Relaxed structures: Pm-3m ScPd3(100) on P63/mmc Ti2AlN(0001)

6 cells of ScPd3(100) on 12 of Ti2AlN(0001), with [012] along [11-20]; the film is strained by +2.2% and −4.6% in the plane and +1.6% along its normal. The learned potential PET-MAD placed the film on the substrate, for up to three pairs of terminations. DFT then relaxed up to 6 Å on each side of the interface, with the rest of the substrate held and the rest of the film rigid, and the same atoms of each slab alone.

The interface (24 Al, 24 N, 54 Pd, 18 Sc and 48 Ti atoms), relaxed in r2SCAN+rVV10:
168
Lattice="-8.9254 0 0 2.9751 -10.3062 0 0 0 38.4" pbc="T T F"
Al -5.949 -8.591 7.465
Al -2.974 -8.591 7.465
Al 0.001 -8.591 7.465
Al -4.462 -6.015 7.465
Al -1.486 -6.015 7.465
Al 1.489 -6.015 7.465
Al -5.949 -3.438 7.465
Al -2.974 -3.438 7.465
Al 0.001 -3.438 7.465
Al -7.437 -0.862 7.465
Al -4.462 -0.862 7.465
Al -1.486 -0.862 7.465
Ti -4.463 -9.448 9.692
Ti -1.488 -9.448 9.692
Ti 1.487 -9.448 9.692
Ti -5.95 -6.872 9.692
Ti -2.975 -6.872 9.692
Ti 0 -6.872 9.692
Ti -7.438 -4.295 9.692
Ti -4.463 -4.295 9.692
Ti -1.488 -4.295 9.692
Ti -5.95 -1.719 9.692
Ti -2.975 -1.719 9.692
Ti 0 -1.719 9.692
N -4.464 -7.729 10.864
N -1.489 -7.729 10.864
N 1.486 -7.729 10.864
N -5.951 -5.152 10.864
N -2.976 -5.152 10.864
N -0.001 -5.152 10.864
N -7.439 -2.576 10.864
N -4.464 -2.576 10.864
N -1.489 -2.576 10.864
N -5.951 0.001 10.864
N -2.976 0.001 10.864
N -0.001 0.001 10.864
Ti -5.951 -8.588 12.025
Ti -2.976 -8.588 12.025
Ti -0.001 -8.588 12.025
Ti -4.464 -6.012 12.025
Ti -1.488 -6.012 12.025
Ti 1.487 -6.012 12.025
Ti -5.951 -3.435 12.025
Ti -2.976 -3.435 12.025
Ti -0.001 -3.435 12.025
Ti -7.439 -0.859 12.025
Ti -4.464 -0.859 12.025
Ti -1.489 -0.859 12.025
Al -4.463 -9.447 14.232
Al -1.488 -9.447 14.232
Al 1.488 -9.447 14.232
Al -5.95 -6.871 14.232
Al -2.975 -6.871 14.232
Al 0 -6.871 14.232
Al -7.438 -4.294 14.232
Al -4.463 -4.294 14.232
Al -1.488 -4.294 14.232
Al -5.95 -1.718 14.232
Al -2.975 -1.718 14.232
Al 0 -1.718 14.232
Ti 0.014 -8.602 16.446
Ti -5.941 -8.608 16.458
Ti -2.977 -8.584 16.451
Ti -4.484 -6.006 16.466
Ti -1.503 -6.011 16.451
Ti 1.478 -6.017 16.467
Ti -5.952 -3.436 16.489
Ti -2.975 -3.428 16.474
Ti 0.012 -3.449 16.48
Ti -7.409 -0.879 16.477
Ti -4.442 -0.862 16.467
Ti -1.453 -0.876 16.469
N -2.937 -10.304 17.614
N 0.033 -10.302 17.622
N -4.472 -7.721 17.605
N -1.514 -7.715 17.575
N 1.479 -7.748 17.613
N -5.965 -5.159 17.628
N -0.011 -5.174 17.624
N -3.006 -5.145 17.599
N -4.448 -2.566 17.631
N -8.873 -0.022 17.643
N -7.403 -2.601 17.652
N -1.466 -2.595 17.651
Ti -1.451 -9.405 18.742
Ti 1.55 -9.481 18.785
Ti -4.401 -9.444 18.768
Ti -5.987 -6.899 18.764
Ti -0.037 -6.912 18.751
Ti -3.022 -6.833 18.788
Ti -4.5 -4.263 18.813
Ti -1.5 -4.331 18.781
Ti 0.069 -1.762 18.813
Ti -2.924 -1.685 18.779
Ti -7.446 -4.338 18.857
Ti -5.901 -1.696 18.859
Pd -5.254 -8.253 20.872
Pd -2.027 -7.494 20.908
Pd 0.575 -6.205 20.942
Pd -5.672 -5.58 20.918
Pd -2.961 -4.907 20.88
Pd -0.365 -3.712 20.897
Pd -6.609 -3.072 20.944
Pd -3.942 -2.385 20.922
Pd -1.365 -1.179 20.882
Pd -7.535 -0.568 20.888
Pd -1.878 -10.195 20.951
Pd 0.661 -8.902 20.95
Pd -3.436 -9.097 22.912
Sc -4.064 -6.541 22.947
Pd -1.318 -5.628 22.94
Sc 2.707 -9.904 22.973
Pd 2.059 -7.333 22.958
Pd -4.846 -3.955 23.004
Sc -2.159 -3.059 23.006
Pd 0.54 -2.169 22.991
Pd -2.988 -0.49 22.969
Sc -7.552 -4.724 23.078
Sc -5.681 -1.398 23.069
Sc -0.686 -8.211 23.176
Pd -5.135 -8.218 24.947
Pd -1.702 -9.949 24.988
Pd 1.066 -9.071 24.986
Pd -2.424 -7.359 24.976
Pd 0.343 -6.48 24.996
Pd -5.843 -5.646 24.979
Pd -3.115 -4.789 24.956
Pd -0.422 -3.909 24.982
Pd -6.619 -3.062 24.993
Pd -3.892 -2.213 24.988
Pd -1.195 -1.338 24.961
Pd -7.396 -0.48 24.974
Sc 2.799 -9.935 26.972
Pd -3.399 -9.073 26.992
Sc -0.672 -8.217 26.972
Pd 2.055 -7.356 26.992
Sc -4.143 -6.5 26.972
Pd -1.416 -5.638 26.992
Sc 1.312 -4.782 26.972
Pd -4.887 -3.92 26.992
Sc -2.159 -3.065 26.972
Pd 0.567 -2.203 26.992
Sc -5.63 -1.347 26.972
Pd -2.904 -0.485 26.992
Pd -1.664 -9.934 29.007
Pd 1.062 -9.074 29.009
Pd -5.135 -8.216 29.007
Pd -2.408 -7.357 29.009
Pd 0.319 -6.498 29.007
Pd -5.879 -5.639 29.009
Pd -3.152 -4.781 29.007
Pd -0.425 -3.921 29.009
Pd -6.623 -3.063 29.007
Pd -3.896 -2.204 29.009
Pd -1.168 -1.345 29.007
Pd -7.367 -0.486 29.009
Pd -3.4 -9.075 30.949
Pd 2.055 -7.358 30.949
Pd -1.416 -5.64 30.949
Pd -4.887 -3.922 30.949
Pd 0.567 -2.205 30.949
Pd -2.904 -0.487 30.949
Sc 2.8 -9.931 30.978
Sc -0.671 -8.213 30.978
Sc -4.142 -6.495 30.978
Sc 1.312 -4.778 30.978
Sc -2.159 -3.06 30.978
Sc -5.63 -1.342 30.978

The strained slab of Pm-3m ScPd3(100) alone (54 Pd and 18 Sc atoms), relaxed in r2SCAN+rVV10:
72
Lattice="-8.9254 0 0 2.9751 -10.3062 0 0 0 23.04" pbc="T T F"
Pd -1.642 -9.952 6.54
Pd 1.085 -9.093 6.541
Pd -5.113 -8.234 6.54
Pd -2.386 -7.376 6.541
Pd 0.342 -6.517 6.54
Pd -5.856 -5.658 6.541
Pd -3.129 -4.799 6.54
Pd -0.402 -3.94 6.541
Pd -6.6 -3.081 6.54
Pd -3.873 -2.222 6.541
Pd -1.146 -1.364 6.54
Pd -7.344 -0.505 6.541
Sc 2.821 -9.953 8.471
Pd -3.377 -9.094 8.501
Sc -0.65 -8.235 8.471
Pd 2.077 -7.376 8.501
Sc -4.121 -6.517 8.471
Pd -1.394 -5.658 8.501
Sc 1.333 -4.8 8.471
Pd -4.865 -3.94 8.501
Sc -2.138 -3.082 8.471
Pd 0.59 -2.223 8.501
Sc -5.609 -1.364 8.471
Pd -2.881 -0.505 8.501
Pd -1.642 -9.953 10.499
Pd 1.086 -9.094 10.505
Pd -5.113 -8.235 10.499
Pd -2.385 -7.376 10.505
Pd 0.342 -6.517 10.499
Pd -5.856 -5.658 10.505
Pd -3.129 -4.8 10.499
Pd -0.402 -3.941 10.505
Pd -6.6 -3.082 10.499
Pd -3.873 -2.223 10.505
Pd -1.146 -1.364 10.499
Pd -7.344 -0.505 10.505
Sc 2.821 -9.955 12.478
Pd -3.377 -9.093 12.498
Sc -0.65 -8.237 12.478
Pd 2.077 -7.375 12.498
Sc -4.121 -6.519 12.478
Pd -1.394 -5.658 12.498
Sc 1.334 -4.802 12.478
Pd -4.865 -3.94 12.498
Sc -2.137 -3.084 12.478
Pd 0.59 -2.222 12.498
Sc -5.608 -1.366 12.478
Pd -2.881 -0.504 12.498
Pd -1.642 -9.953 14.513
Pd 1.085 -9.094 14.515
Pd -5.113 -8.236 14.513
Pd -2.386 -7.376 14.515
Pd 0.341 -6.518 14.513
Pd -5.857 -5.658 14.515
Pd -3.13 -4.8 14.513
Pd -0.403 -3.941 14.515
Pd -6.601 -3.083 14.513
Pd -3.874 -2.223 14.515
Pd -1.146 -1.365 14.513
Pd -7.345 -0.505 14.515
Sc 2.822 -9.95 16.484
Pd -3.377 -9.095 16.455
Sc -0.649 -8.233 16.484
Pd 2.077 -7.377 16.455
Sc -4.12 -6.515 16.484
Pd -1.394 -5.66 16.455
Sc 1.334 -4.797 16.484
Pd -4.865 -3.942 16.455
Sc -2.137 -3.079 16.484
Pd 0.589 -2.224 16.455
Sc -5.608 -1.362 16.484
Pd -2.882 -0.507 16.455

The interface (24 Al, 24 N, 54 Pd, 18 Sc and 48 Ti atoms), relaxed in r2SCAN+rVV10:
168
Lattice="-8.9254 0 0 2.9751 -10.3062 0 0 0 38.4" pbc="T T F"
Ti -5.949 -8.592 7.647
Ti -2.974 -8.592 7.647
Ti 0.001 -8.592 7.647
Ti -4.462 -6.016 7.647
Ti -1.487 -6.016 7.647
Ti 1.488 -6.016 7.647
Ti -5.949 -3.439 7.647
Ti -2.974 -3.439 7.647
Ti 0.001 -3.439 7.647
Ti -7.437 -0.863 7.647
Ti -4.462 -0.863 7.647
Ti -1.487 -0.863 7.647
N -4.463 -7.729 8.803
N -1.488 -7.729 8.803
N 1.488 -7.729 8.803
N -5.95 -5.152 8.803
N -2.975 -5.152 8.803
N 0 -5.152 8.803
N -7.438 -2.576 8.803
N -4.463 -2.576 8.803
N -1.488 -2.576 8.803
N -5.95 0.001 8.803
N -2.975 0.001 8.803
N 0 0.001 8.803
Ti -4.461 -9.449 9.957
Ti -1.486 -9.449 9.957
Ti 1.489 -9.449 9.957
Ti -5.949 -6.872 9.957
Ti -2.974 -6.872 9.957
Ti 0.001 -6.872 9.957
Ti -7.437 -4.296 9.957
Ti -4.461 -4.296 9.957
Ti -1.486 -4.296 9.957
Ti -5.949 -1.719 9.957
Ti -2.974 -1.719 9.957
Ti 0.001 -1.719 9.957
Al -5.95 -8.588 12.177
Al -2.975 -8.588 12.177
Al 0 -8.588 12.177
Al -4.463 -6.012 12.177
Al -1.488 -6.012 12.177
Al 1.488 -6.012 12.177
Al -5.95 -3.435 12.177
Al -2.975 -3.435 12.177
Al 0 -3.435 12.177
Al -7.438 -0.859 12.177
Al -4.463 -0.859 12.177
Al -1.488 -0.859 12.177
Ti -4.464 -9.451 14.439
Ti 1.492 -9.46 14.415
Ti -1.496 -9.442 14.422
Ti -5.926 -6.886 14.399
Ti -2.968 -6.871 14.399
Ti 0.016 -6.885 14.376
Ti -7.423 -4.302 14.369
Ti -4.462 -4.286 14.383
Ti -1.49 -4.288 14.359
Ti -5.973 -1.704 14.415
Ti -3.002 -1.704 14.398
Ti -0.014 -1.716 14.397
N 1.521 -7.753 15.545
N -5.925 -5.17 15.539
N 0.048 -5.185 15.503
N -2.956 -5.138 15.549
N -3.012 -10.285 15.598
N -0.019 -10.298 15.602
N -4.449 -7.729 15.589
N -1.474 -7.71 15.572
N -7.473 -2.589 15.552
N -1.512 -2.59 15.563
N -4.519 -2.542 15.577
N -0.007 -0.018 15.59
Ti -0.033 -3.515 16.648
Ti 0.011 -8.571 16.715
Ti 1.573 -6.066 16.694
Ti -4.406 -5.984 16.725
Ti -1.435 -5.952 16.662
Ti -6 -3.446 16.694
Ti -3.049 -3.392 16.669
Ti -1.518 -0.905 16.723
Ti -5.919 -8.633 16.796
Ti -2.963 -8.523 16.802
Ti -7.497 -0.909 16.801
Ti -4.539 -0.802 16.779
Al 1.425 -7.943 19.012
Al -2.124 -6.74 19.03
Al 0.552 -5.318 19.031
Al -5.254 -4.657 19.007
Al -5.879 -2.02 19.047
Al -3.104 -1.455 18.988
Al -3.865 -9.802 19.055
Al -1.161 -9.226 19.071
Al -4.788 -7.296 19.082
Al -2.203 -4.056 19.056
Al 0.331 -2.62 19.053
Al -0.576 -0.149 19.12
Pd -0.255 -7.274 20.74
Pd -6.478 -6.311 20.675
Pd -3.599 -5.617 20.726
Pd -7.003 -3.718 20.708
Pd -4.174 -3.018 20.698
Pd 0.616 -9.829 20.783
Pd -5.661 -8.877 20.794
Pd -2.925 -8.24 20.783
Pd -1.476 -2.085 20.762
Pd -7.707 -1.113 20.771
Pd -4.984 -0.467 20.798
Pd -0.825 -4.676 20.937
Pd -1.125 -8.988 22.827
Pd -4.625 -7.234 22.797
Pd 0.906 -5.529 22.842
Pd -2.604 -3.821 22.834
Pd -6.019 -2.11 22.803
Pd -0.59 -0.359 22.819
Sc -3.832 -9.826 22.917
Sc 1.577 -8.094 22.874
Sc -1.888 -6.422 22.893
Sc -5.317 -4.671 22.864
Sc 0.188 -2.927 22.888
Sc -3.301 -1.252 22.886
Pd 0.632 -9.828 24.827
Pd -5.583 -8.962 24.831
Pd -2.86 -8.115 24.831
Pd -0.126 -7.252 24.832
Pd -6.31 -6.387 24.836
Pd -3.59 -5.536 24.828
Pd -0.855 -4.674 24.823
Pd -7.044 -3.809 24.832
Pd -4.323 -2.961 24.835
Pd -1.583 -2.097 24.828
Pd -7.783 -1.231 24.831
Pd -5.058 -0.385 24.835
Sc -3.83 -9.828 26.82
Pd -1.103 -8.967 26.84
Sc 1.624 -8.111 26.82
Pd -4.574 -7.249 26.84
Sc -1.847 -6.393 26.82
Pd 0.88 -5.531 26.84
Sc -5.318 -4.675 26.82
Pd -2.591 -3.814 26.84
Sc 0.137 -2.958 26.82
Pd -6.062 -2.096 26.84
Sc -3.335 -1.24 26.82
Pd -0.608 -0.378 26.84
Pd 0.631 -9.827 28.855
Pd -5.567 -8.967 28.857
Pd -2.839 -8.109 28.855
Pd -0.113 -7.25 28.857
Pd -6.31 -6.392 28.855
Pd -3.584 -5.532 28.857
Pd -0.856 -4.674 28.855
Pd -7.055 -3.814 28.857
Pd -4.327 -2.956 28.855
Pd -1.6 -2.097 28.857
Pd -7.798 -1.238 28.855
Pd -5.071 -0.379 28.857
Sc -3.83 -9.824 30.826
Pd -1.104 -8.969 30.797
Sc 1.625 -8.106 30.826
Pd -4.575 -7.251 30.797
Sc -1.846 -6.389 30.826
Pd 0.88 -5.533 30.797
Sc -5.317 -4.671 30.826
Pd -2.591 -3.816 30.797
Sc 0.137 -2.953 30.826
Pd -6.062 -2.098 30.797
Sc -3.334 -1.236 30.826
Pd -0.608 -0.38 30.797

The interface (24 Al, 24 N, 54 Pd, 18 Sc and 48 Ti atoms), relaxed in r2SCAN+rVV10:
168
Lattice="-8.9254 0 0 2.9751 -10.3062 0 0 0 38.4" pbc="T T F"
Al -5.949 -8.591 7.337
Al -2.974 -8.591 7.337
Al 0.001 -8.591 7.337
Al -4.462 -6.015 7.337
Al -1.486 -6.015 7.337
Al 1.489 -6.015 7.337
Al -5.949 -3.438 7.337
Al -2.974 -3.438 7.337
Al 0.001 -3.438 7.337
Al -7.437 -0.862 7.337
Al -4.462 -0.862 7.337
Al -1.486 -0.862 7.337
Ti -4.463 -9.448 9.565
Ti -1.488 -9.448 9.565
Ti 1.487 -9.448 9.565
Ti -5.95 -6.872 9.565
Ti -2.975 -6.872 9.565
Ti 0 -6.872 9.565
Ti -7.438 -4.295 9.565
Ti -4.463 -4.295 9.565
Ti -1.488 -4.295 9.565
Ti -5.95 -1.719 9.565
Ti -2.975 -1.719 9.565
Ti 0 -1.719 9.565
N -4.464 -7.729 10.736
N -1.489 -7.729 10.736
N 1.486 -7.729 10.736
N -5.951 -5.152 10.736
N -2.976 -5.152 10.736
N -0.001 -5.152 10.736
N -7.439 -2.576 10.736
N -4.464 -2.576 10.736
N -1.489 -2.576 10.736
N -5.951 0.001 10.736
N -2.976 0.001 10.736
N -0.001 0.001 10.736
Ti -5.951 -8.588 11.898
Ti -2.976 -8.588 11.898
Ti -0.001 -8.588 11.898
Ti -4.464 -6.012 11.898
Ti -1.488 -6.012 11.898
Ti 1.487 -6.012 11.898
Ti -5.951 -3.435 11.898
Ti -2.976 -3.435 11.898
Ti -0.001 -3.435 11.898
Ti -7.439 -0.859 11.898
Ti -4.464 -0.859 11.898
Ti -1.489 -0.859 11.898
Al -4.463 -9.447 14.104
Al -1.488 -9.447 14.104
Al 1.488 -9.447 14.104
Al -5.95 -6.871 14.104
Al -2.975 -6.871 14.104
Al 0 -6.871 14.104
Al -7.438 -4.294 14.104
Al -4.463 -4.294 14.104
Al -1.488 -4.294 14.104
Al -5.95 -1.718 14.104
Al -2.975 -1.718 14.104
Al 0 -1.718 14.104
Ti -2.964 -8.589 16.331
Ti 0.018 -8.598 16.344
Ti -4.465 -6.006 16.329
Ti -1.479 -6.018 16.32
Ti 1.489 -6.019 16.334
Ti -5.961 -3.428 16.346
Ti -2.992 -3.428 16.333
Ti -0.012 -3.436 16.328
Ti -7.443 -0.856 16.338
Ti -5.93 -8.601 16.355
Ti -4.466 -0.854 16.352
Ti -1.485 -0.865 16.358
N -2.966 -10.294 17.501
N -4.441 -7.722 17.499
N -1.457 -7.725 17.498
N 1.518 -7.745 17.506
N -0.006 -5.174 17.489
N -5.97 -5.148 17.48
N -3 -5.141 17.476
N -7.454 -2.58 17.494
N -4.496 -2.558 17.481
N -1.506 -2.588 17.508
N -8.908 -0.014 17.524
N -2.972 -0.004 17.526
Ti -5.923 -6.874 18.637
Ti -2.939 -6.83 18.594
Ti -7.478 -4.304 18.637
Ti -1.528 -4.332 18.595
Ti 1.534 -9.474 18.678
Ti -4.428 -9.425 18.664
Ti -1.477 -9.42 18.663
Ti 0.051 -6.894 18.677
Ti -4.515 -4.265 18.659
Ti -0.018 -1.756 18.662
Ti -5.998 -1.695 18.676
Ti -2.991 -1.726 18.661
Pd -2.473 -10.109 20.945
Pd -6.124 -8.285 20.913
Pd -0.911 -6.353 20.915
Pd -3.641 -4.937 20.914
Pd -7.221 -3.007 20.923
Pd -1.89 -1.133 20.925
Sc 0.142 -8.929 21.297
Sc -3.397 -7.574 21.31
Sc -6.701 -5.647 21.273
Sc -1.069 -3.705 21.323
Sc -4.563 -2.328 21.298
Sc -8.135 -0.488 21.294
Pd 1.962 -9.901 23.148
Pd -1.546 -8.217 23.128
Pd 1.202 -7.324 23.086
Pd -4.966 -6.528 23.115
Pd 0.507 -4.758 23.106
Pd -5.644 -3.958 23.086
Pd -2.898 -3.056 23.134
Pd -3.691 -0.481 23.082
Pd -4.254 -9.134 23.159
Pd -2.237 -5.636 23.229
Pd -0.172 -2.146 23.15
Pd -6.378 -1.375 23.152
Pd -2.458 -9.935 25.132
Pd -5.962 -8.205 25.13
Pd -0.47 -6.505 25.134
Pd -3.977 -4.772 25.141
Pd -7.404 -3.077 25.127
Pd -1.971 -1.342 25.13
Sc 0.245 -9.079 25.19
Sc -3.222 -7.352 25.211
Sc -6.684 -5.64 25.196
Sc -1.22 -3.927 25.212
Sc -4.681 -2.2 25.191
Sc -8.168 -0.487 25.222
Pd 1.996 -9.934 27.14
Pd -4.203 -9.075 27.141
Pd -1.475 -8.216 27.14
Pd 1.251 -7.357 27.141
Pd -4.946 -6.498 27.14
Pd -2.22 -5.64 27.141
Pd 0.508 -4.78 27.14
Pd -5.691 -3.922 27.141
Pd -2.963 -3.063 27.14
Pd -0.236 -2.204 27.141
Pd -6.434 -1.345 27.14
Pd -3.707 -0.487 27.141
Pd -2.467 -9.932 29.128
Pd -5.938 -8.214 29.128
Pd -0.483 -6.496 29.128
Pd -3.954 -4.779 29.128
Pd -7.425 -3.061 29.128
Pd -1.971 -1.343 29.128
Sc 0.262 -9.074 29.201
Sc -3.209 -7.356 29.201
Sc -6.68 -5.639 29.201
Sc -1.226 -3.921 29.201
Sc -4.697 -2.203 29.201
Sc -8.168 -0.486 29.201
Pd 1.997 -9.932 31.091
Pd -4.202 -9.073 31.096
Pd -1.474 -8.214 31.091
Pd 1.253 -7.356 31.096
Pd -4.945 -6.496 31.091
Pd -2.219 -5.638 31.096
Pd 0.509 -4.779 31.091
Pd -5.689 -3.921 31.096
Pd -2.962 -3.061 31.091
Pd -0.235 -2.203 31.096
Pd -6.433 -1.343 31.091
Pd -3.706 -0.485 31.096

The strained slab of Pm-3m ScPd3(100) alone (54 Pd and 18 Sc atoms), relaxed in r2SCAN+rVV10:
72
Lattice="-8.9254 0 0 2.9751 -10.3062 0 0 0 23.04" pbc="T T F"
Pd -2.48 -9.937 6.545
Pd -5.951 -8.219 6.545
Pd -0.497 -6.501 6.545
Pd -3.967 -4.784 6.545
Pd -7.438 -3.066 6.545
Pd -1.984 -1.348 6.545
Sc 0.247 -9.078 6.648
Sc -3.224 -7.36 6.648
Sc -6.695 -5.643 6.648
Sc -1.24 -3.925 6.648
Sc -4.711 -2.207 6.648
Sc -8.182 -0.489 6.648
Pd 1.983 -9.937 8.515
Pd -4.215 -9.078 8.509
Pd -1.488 -8.219 8.515
Pd 1.239 -7.36 8.509
Pd -4.959 -6.501 8.515
Pd -2.232 -5.642 8.509
Pd 0.495 -4.784 8.515
Pd -5.703 -3.925 8.509
Pd -2.976 -3.066 8.515
Pd -0.249 -2.207 8.509
Pd -6.447 -1.348 8.515
Pd -3.719 -0.489 8.509
Pd -2.48 -9.937 10.528
Pd -5.951 -8.219 10.528
Pd -0.497 -6.501 10.528
Pd -3.967 -4.784 10.528
Pd -7.438 -3.066 10.528
Pd -1.984 -1.348 10.528
Sc 0.247 -9.078 10.568
Sc -3.224 -7.36 10.568
Sc -6.695 -5.643 10.568
Sc -1.24 -3.925 10.568
Sc -4.711 -2.207 10.568
Sc -8.182 -0.489 10.568
Pd 1.983 -9.937 12.528
Pd -4.216 -9.078 12.529
Pd -1.488 -8.219 12.528
Pd 1.238 -7.361 12.529
Pd -4.959 -6.501 12.528
Pd -2.233 -5.643 12.529
Pd 0.495 -4.784 12.528
Pd -5.704 -3.925 12.529
Pd -2.976 -3.066 12.528
Pd -0.249 -2.208 12.529
Pd -6.447 -1.348 12.528
Pd -3.72 -0.49 12.529
Pd -2.48 -9.935 14.516
Pd -5.95 -8.217 14.516
Pd -0.496 -6.5 14.516
Pd -3.967 -4.782 14.516
Pd -7.438 -3.064 14.516
Pd -1.984 -1.346 14.516
Sc 0.249 -9.077 14.589
Sc -3.222 -7.36 14.589
Sc -6.693 -5.642 14.589
Sc -1.238 -3.924 14.589
Sc -4.709 -2.207 14.589
Sc -8.18 -0.489 14.589
Pd 1.984 -9.935 16.479
Pd -4.215 -9.077 16.483
Pd -1.487 -8.217 16.479
Pd 1.24 -7.359 16.483
Pd -4.958 -6.499 16.479
Pd -2.231 -5.641 16.483
Pd 0.496 -4.782 16.479
Pd -5.702 -3.924 16.483
Pd -2.975 -3.064 16.479
Pd -0.248 -2.206 16.483
Pd -6.446 -1.346 16.479
Pd -3.719 -0.488 16.483
